Relaxed structures: Pnma GdGaO3(001) on Pm-3m CsHgF3(110)

2 cells of GdGaO3(001) on 3 of CsHgF3(110), with [010] along [1-11]; the film is strained by +4.5% and +1.3% in the plane and −2.4% along its normal. The learned potential PET-MAD placed the film on the substrate, for up to three pairs of terminations. DFT then relaxed up to 6 Å on each side of the interface, with the rest of the substrate held and the rest of the film rigid, and the same atoms of each slab alone.

The interface (21 Cs, 63 F, 28 Ga, 28 Gd, 21 Hg and 84 O atoms), relaxed in r2SCAN+rVV10:
245
Lattice="4.5725 6.4665 0 -9.145 6.4665 0 0 0 53.76" pbc="T T F"
F -6.861 4.933 6.798
F -2.289 4.933 6.798
F 2.284 4.933 6.798
Hg -2.285 3.244 8.022
Hg 2.288 3.244 8.022
Hg -2.285 9.711 8.022
F 0.002 2.889 8.111
Cs -4.574 6.312 8.084
Cs -0.002 6.312 8.084
F -4.57 9.356 8.111
F 0.002 9.356 8.111
Cs -4.574 12.778 8.084
F -6.858 8.072 9.433
F -2.285 8.072 9.433
F 2.287 8.072 9.433
F -6.863 4.86 9.816
F -2.291 4.86 9.816
F 2.282 4.86 9.816
F 0.005 0.113 11.272
Cs -4.571 3.266 11.27
Cs 0.002 3.266 11.27
Hg -6.856 6.524 11.277
Hg -2.283 6.524 11.277
Hg 2.289 6.524 11.277
F -4.568 6.579 11.272
F 0.005 6.579 11.272
Cs -4.571 9.732 11.27
F -2.286 1.617 12.887
F -6.859 4.85 12.887
F -2.286 4.85 12.887
F 2.286 4.85 12.887
F -6.859 8.083 12.887
F -2.286 8.083 12.887
Cs 0 0 14.504
F -4.572 3.233 14.504
Hg -2.286 3.233 14.504
F 0 3.233 14.504
Hg 2.286 3.233 14.504
Cs -4.572 6.466 14.504
Cs 0 6.466 14.504
F -4.572 9.7 14.504
Hg -2.286 9.7 14.504
F -2.286 1.617 16.12
F -6.859 4.85 16.12
F -2.286 4.85 16.12
F 2.286 4.85 16.12
F -6.859 8.083 16.12
F -2.286 8.083 16.12
F 0 0 17.737
Cs -4.572 3.233 17.737
Cs 0 3.233 17.737
Hg -6.859 6.466 17.737
F -4.572 6.466 17.737
Hg -2.286 6.467 17.737
F 0 6.466 17.737
Hg 2.286 6.466 17.737
Cs -4.572 9.7 17.737
F -2.286 1.617 19.354
F -6.859 4.85 19.354
F -2.286 4.85 19.354
F 2.286 4.85 19.354
F -6.859 8.083 19.354
F -2.286 8.083 19.354
Cs 0 0 20.97
F -4.572 3.233 20.97
Hg -2.286 3.233 20.97
F 0 3.233 20.97
Hg 2.286 3.233 20.97
Cs -4.572 6.466 20.97
Cs 0 6.466 20.97
F -4.572 9.7 20.97
Hg -2.286 9.7 20.97
F -2.286 1.617 22.587
F -6.859 4.85 22.587
F -2.286 4.85 22.587
F 2.286 4.85 22.587
F -6.859 8.083 22.587
F -2.286 8.083 22.587
F -4.586 6.25 24.015
Cs -4.586 9.613 23.994
F 0.063 6.151 24.1
Hg -2.251 6.342 24.148
F -4.547 12.749 24.132
Cs 0.02 3.116 24.162
Hg 2.305 6.377 24.225
Hg -6.839 6.36 24.256
Cs -0.038 9.585 24.254
F -2.084 7.845 25.616
F -6.966 8.045 25.704
F 2.318 7.96 25.731
F -2.33 4.457 26.012
F 2.193 4.549 26.065
F -6.369 4.871 26.236
F -4.237 10.166 26.683
Cs -4.535 7.048 26.924
Cs 0.025 0.312 27.155
Cs 0.098 6.572 27.257
Hg -6.27 10.054 27.804
Hg -2.672 3.884 27.926
Hg -2.485 10.56 28.165
F -0.632 9.087 28.456
F -0.69 2.184 29.194
F 0.993 4.52 29.225
F -5.072 5.505 29.262
F -3.426 7.857 29.271
O -5.796 9.602 29.724
O -3.017 3.672 29.842
O -7.699 6.778 29.818
O -1.108 6.399 29.867
O -3.158 10.489 30.142
O 1.48 7.359 30.383
Gd 1.224 2.503 30.586
Gd -3.136 5.939 30.643
Gd -0.422 8.601 30.635
Ga -4.194 8.873 30.715
Ga -1.869 2.402 30.785
Ga 0.362 5.627 30.767
Ga -6.362 5.841 30.775
Gd -4.885 11.925 30.947
O -0.532 3.854 31.306
O -5.084 7.218 31.298
O -0.662 1.121 31.722
O -5.346 4.355 31.678
O 2.058 5.025 31.705
O -2.506 8.242 31.72
O -4.779 9.938 32.234
O -3.023 2.755 32.316
O -7.586 5.919 32.344
O -0.247 6.561 32.41
O -2.873 5.569 32.823
O -7.388 8.761 32.767
Gd 1.857 7.058 33.125
Gd -2.651 10.26 33.166
Ga 0.438 0.816 33.333
Ga -4.15 4.039 33.259
Ga 2.688 4.039 33.272
Ga -1.814 7.292 33.315
Gd -1.028 4.278 33.45
Gd -5.57 7.494 33.481
O 3.72 5.765 33.766
O -0.841 9.002 33.81
O -0.676 2.13 34.315
O 1.109 4.649 34.317
O -5.278 5.356 34.306
O -3.458 7.929 34.306
O -5.754 9.512 34.835
O -2.98 3.751 34.87
O -1.198 6.297 34.906
O -7.545 6.988 34.879
O 1.414 7.389 35.35
O -3.159 10.622 35.35
Gd 1.266 2.648 35.751
Gd -3.306 5.881 35.751
Ga -1.842 2.429 35.868
Ga -6.415 5.662 35.868
Ga 0.443 5.662 35.867
Ga -4.129 8.896 35.867
Gd -0.38 8.675 35.987
Gd -4.952 11.908 35.987
O -0.528 3.934 36.386
O -5.1 7.168 36.386
O -0.693 1.104 36.882
O -5.266 4.337 36.882
O 2.108 5.024 36.876
O -2.464 8.257 36.876
O -2.98 2.721 37.433
O -7.553 5.954 37.433
O -0.178 6.639 37.439
O -4.751 9.872 37.439
O -2.814 5.552 37.929
O -7.387 8.785 37.929
Gd 1.907 7.058 38.328
Gd -2.666 10.291 38.328
Ga 0.444 0.813 38.447
Ga -4.128 4.046 38.447
Ga 2.731 4.045 38.447
Ga -1.842 7.279 38.447
Gd -1.019 4.265 38.563
Gd -5.592 7.498 38.563
O 3.7 5.772 38.965
O -0.872 9.005 38.965
O -0.704 2.135 39.46
O 1.065 4.683 39.454
O -5.276 5.369 39.46
O -3.507 7.917 39.454
O -2.99 3.752 40.012
O -1.221 6.299 40.018
O -7.562 6.986 40.012
O -5.794 9.533 40.018
O 1.414 7.389 40.507
O -3.159 10.622 40.507
Gd 1.266 2.648 40.907
Gd -3.306 5.881 40.907
Ga -1.842 2.429 41.024
Ga -6.415 5.662 41.024
Ga 0.443 5.662 41.023
Ga -4.129 8.896 41.023
Gd -0.38 8.675 41.143
Gd -4.952 11.908 41.143
O -0.528 3.934 41.542
O -5.1 7.168 41.542
O -0.693 1.104 42.038
O -5.266 4.337 42.038
O 2.108 5.024 42.032
O -2.464 8.257 42.032
O -3.029 2.687 42.584
O -7.601 5.92 42.584
O -0.187 6.691 42.586
O -4.76 9.925 42.586
O -2.779 5.521 43.062
O -7.352 8.754 43.062
Gd 1.897 7.061 43.455
Gd -2.676 10.294 43.455
Ga 0.477 0.807 43.597
Ga -4.095 4.04 43.597
Ga 2.754 4.024 43.593
Ga -1.818 7.257 43.593
Gd -1 4.273 43.771
Gd -5.573 7.506 43.771
O 3.682 5.812 44.139
O -0.89 9.045 44.139
O -0.678 2.132 44.444
O 1.124 4.697 44.435
O -5.251 5.365 44.444
O -3.448 7.93 44.435
O -2.946 3.727 45.212
O -1.142 6.286 45.209
O -7.519 6.96 45.212
O -5.715 9.519 45.209
O 1.317 7.479 45.815
O -3.255 10.713 45.815
Ga -1.708 2.363 46.05
Gd 1.249 2.673 46.12
Ga -6.28 5.596 46.05
Ga 0.561 5.569 46.053
Gd -3.324 5.906 46.12
Ga -4.012 8.802 46.053
Gd 3.965 5.606 46.266
Gd -0.608 8.839 46.266
O -0.559 3.962 46.429
O -5.132 7.195 46.429
O -0.496 1.234 46.958
O -5.068 4.467 46.958
O 2.032 4.801 46.956
O -2.541 8.034 46.956

The strained slab of Pnma GdGaO3(001) alone (28 Ga, 28 Gd and 84 O atoms), relaxed in r2SCAN+rVV10:
140
Lattice="4.5725 6.4665 0 -9.145 6.4665 0 0 0 30.24" pbc="T T F"
O -3.156 3.586 6.565
O -1.095 6.501 6.564
O -7.729 6.82 6.565
O -5.667 9.734 6.564
O 1.481 7.343 7.167
O -3.092 10.576 7.167
Gd 1.504 2.478 7.272
Gd -3.068 5.711 7.272
Gd -0.355 8.64 7.428
Gd -4.927 11.874 7.428
Ga -1.949 2.487 7.493
Ga -6.522 5.72 7.493
Ga 0.344 5.729 7.492
Ga -4.229 8.962 7.492
O -0.427 3.843 7.719
O -5 7.076 7.719
O -0.694 1.147 8.324
O -5.266 4.38 8.324
O 2.025 4.992 8.324
O -2.547 8.225 8.324
O -2.94 2.755 9.114
O -7.512 5.988 9.114
O -0.24 6.573 9.114
O -4.813 9.806 9.115
O -2.802 5.52 9.437
O -7.374 8.753 9.438
Gd 1.912 7.037 9.787
Gd -2.66 10.27 9.787
Ga 0.444 0.805 9.963
Ga -4.128 4.038 9.963
Ga 2.728 4.034 9.968
Ga -1.845 7.267 9.968
Gd -0.986 4.24 10.093
Gd -5.559 7.473 10.093
O 3.725 5.757 10.428
O -0.847 8.991 10.428
O -0.66 2.114 10.964
O 1.126 4.638 10.963
O -5.233 5.347 10.965
O -3.446 7.871 10.963
O -2.953 3.753 11.551
O -1.188 6.25 11.552
O -7.525 6.987 11.552
O -5.761 9.484 11.552
O 1.426 7.374 12.012
O -3.147 10.607 12.012
Gd 1.278 2.634 12.412
Gd -3.294 5.867 12.412
Ga -1.831 2.414 12.529
Ga -6.403 5.647 12.529
Ga 0.455 5.648 12.529
Ga -4.117 8.881 12.529
Gd -0.368 8.661 12.648
Gd -4.941 11.894 12.648
O -0.516 3.92 13.048
O -5.089 7.153 13.048
O -0.682 1.09 13.543
O -5.254 4.323 13.543
O 2.12 5.01 13.537
O -2.453 8.243 13.537
O -2.969 2.707 14.095
O -7.541 5.94 14.095
O -0.167 6.624 14.101
O -4.739 9.858 14.101
O -2.802 5.537 14.591
O -7.375 8.771 14.591
Gd 1.918 7.043 14.99
Gd -2.654 10.276 14.99
Ga 0.456 0.798 15.108
Ga -4.116 4.032 15.108
Ga 2.742 4.031 15.109
Ga -1.83 7.264 15.109
Gd -1.008 4.251 15.225
Gd -5.58 7.484 15.225
O 3.712 5.757 15.627
O -0.861 8.991 15.627
O -0.692 2.121 16.121
O 1.077 4.669 16.115
O -5.264 5.354 16.121
O -3.495 7.902 16.115
O -2.978 3.738 16.673
O -1.21 6.285 16.68
O -7.551 6.971 16.673
O -5.782 9.518 16.68
O 1.426 7.374 17.168
O -3.147 10.607 17.168
Gd 1.278 2.634 17.569
Gd -3.294 5.867 17.569
Ga -1.831 2.414 17.686
Ga -6.403 5.647 17.686
Ga 0.455 5.648 17.685
Ga -4.117 8.881 17.685
Gd -0.368 8.661 17.805
Gd -4.941 11.894 17.805
O -0.516 3.92 18.204
O -5.089 7.153 18.204
O -0.682 1.09 18.7
O -5.254 4.323 18.7
O 2.12 5.01 18.694
O -2.453 8.243 18.694
O -3.017 2.672 19.245
O -7.589 5.906 19.245
O -0.175 6.677 19.247
O -4.748 9.91 19.247
O -2.768 5.506 19.724
O -7.34 8.739 19.724
Gd 1.909 7.047 20.117
Gd -2.664 10.28 20.117
Ga 0.489 0.793 20.259
Ga -4.083 4.026 20.259
Ga 2.766 4.009 20.255
Ga -1.807 7.242 20.255
Gd -0.988 4.258 20.432
Gd -5.561 7.492 20.432
O 3.694 5.797 20.801
O -0.879 9.03 20.801
O -0.666 2.118 21.106
O 1.136 4.682 21.097
O -5.239 5.351 21.106
O -3.437 7.915 21.097
O -2.934 3.713 21.873
O -1.131 6.271 21.87
O -7.507 6.946 21.873
O -5.703 9.505 21.87
O 1.329 7.465 22.477
O -3.243 10.698 22.477
Ga -1.696 2.348 22.712
Ga -6.269 5.581 22.712
Ga 0.573 5.554 22.714
Ga -4 8.787 22.714
Gd 1.26 2.658 22.782
Gd -3.312 5.892 22.782
Gd -0.596 8.824 22.927
Gd -5.169 12.058 22.927
O -0.548 3.947 23.09
O -5.12 7.181 23.09
O -0.484 1.219 23.619
O -5.057 4.452 23.619
O 2.044 4.787 23.617
O -2.529 8.02 23.617
